Relaxed surfaces of FeTi (Pm-3m)

Miller indices refer to the conventional cell with roughly a = 2.9 Å. A slab's termination, or an adsorbate's site, needn't be the most stable one. Unless it was free, the lattice is the bulk crystal's, which may come from another functional.

A (210) slab (24 Fe and 24 Ti atoms), relaxed in r2SCAN:
48
Lattice="2.9379 0 0 0 13.1387 0 0 0 30.4664" pbc="T T F"
Fe 0 0.151 7.627
Ti 1.469 1.978 8.021
Ti 1.469 8.754 8.059
Fe 0 10.393 8.76
Fe 0 3.889 8.852
Ti 1.469 5.843 9.201
Ti 1.469 12.465 9.272
Fe 0 7.878 9.927
Fe 0 1.295 10.037
Ti 1.469 3.279 10.635
Ti 1.469 9.865 10.664
Fe 0 5.28 11.269
Fe 0 11.825 11.34
Ti 1.469 0.645 11.942
Ti 1.469 7.212 11.892
Fe 0 2.629 12.638
Fe 0 9.183 12.625
Ti 1.469 4.608 13.254
Ti 1.469 11.17 13.274
Fe 0 6.572 13.908
Fe 0 13.136 13.937
Ti 1.469 1.972 14.567
Ti 1.469 8.529 14.566
Fe 0 3.954 15.224
Fe 0 10.498 15.242
Ti 1.469 5.923 15.9
Ti 1.469 12.481 15.899
Fe 0 1.317 16.529
Fe 0 7.881 16.558
Ti 1.469 3.283 17.193
Ti 1.469 9.845 17.212
Fe 0 5.269 17.841
Fe 0 11.823 17.828
Ti 1.469 0.668 18.524
Ti 1.469 7.241 18.575
Fe 0 2.628 19.126
Fe 0 9.172 19.197
Ti 1.469 4.587 19.803
Ti 1.469 11.173 19.832
Fe 0 0.019 20.43
Fe 0 6.575 20.539
Ti 1.469 1.988 21.195
Ti 1.469 8.61 21.265
Fe 0 10.564 21.614
Fe 0 4.059 21.706
Ti 1.469 5.699 22.407
Ti 1.469 12.474 22.446
Fe 0 1.163 22.84

A (221) slab (30 Fe and 30 Ti atoms), relaxed in r2SCAN:
60
Lattice="6.5693 0 0 -2.6277 7.8832 0 0 0 29.3895" pbc="T T F"
Fe 0.381 0.014 7.672
Ti 0.591 2.489 7.946
Ti -0.705 6.231 7.901
Fe 2.572 0.878 8.508
Fe 1.281 4.775 8.534
Ti 3.345 3.298 8.714
Ti 1.967 7.237 8.761
Fe 5.274 1.761 9.356
Fe 3.952 5.693 9.359
Ti 0.668 0.212 9.824
Ti -0.683 4.158 9.787
Fe 1.32 2.634 10.294
Fe 0.004 6.564 10.301
Ti 3.289 1.107 10.738
Ti 1.973 5.028 10.737
Fe 3.929 3.498 11.258
Fe 2.599 7.436 11.27
Ti 5.908 1.968 11.752
Ti 4.59 5.908 11.756
Fe 1.314 0.44 12.283
Fe -0.008 4.375 12.263
Ti 1.972 2.847 12.73
Ti 0.657 6.789 12.723
Fe 3.943 1.317 13.238
Fe 2.626 5.253 13.238
Ti 4.598 3.72 13.715
Ti 3.282 7.665 13.711
Fe 0.001 2.192 14.211
Fe -1.313 6.13 14.211
Ti 1.971 0.657 14.695
Ti 0.657 4.599 14.695
Fe 2.627 3.067 15.178
Fe 1.313 7.005 15.178
Ti 4.601 1.532 15.678
Ti 3.286 5.477 15.674
Fe -1.312 3.944 16.151
Fe 3.94 7.88 16.152
Ti 0.657 2.408 16.666
Ti -0.658 6.35 16.66
Fe 2.628 0.874 17.106
Fe 1.322 4.822 17.126
Ti 3.294 3.289 17.633
Ti 1.976 7.229 17.638
Fe 5.284 1.761 18.119
Fe 3.954 5.699 18.131
Ti 0.652 0.207 18.652
Ti -0.659 4.169 18.652
Fe 1.31 2.633 19.088
Fe -0.006 6.563 19.095
Ti 3.274 1.102 19.565
Ti 1.997 5.039 19.603
Fe 3.931 3.505 20.031
Fe 2.609 7.436 20.034
Ti -0.653 1.96 20.628
Ti 4.538 5.899 20.676
Fe 1.37 0.436 20.881
Fe 0.033 4.422 20.855
Ti 0.723 6.708 21.444
Ti 2.019 2.966 21.488
Fe 3.56 1.3 21.717
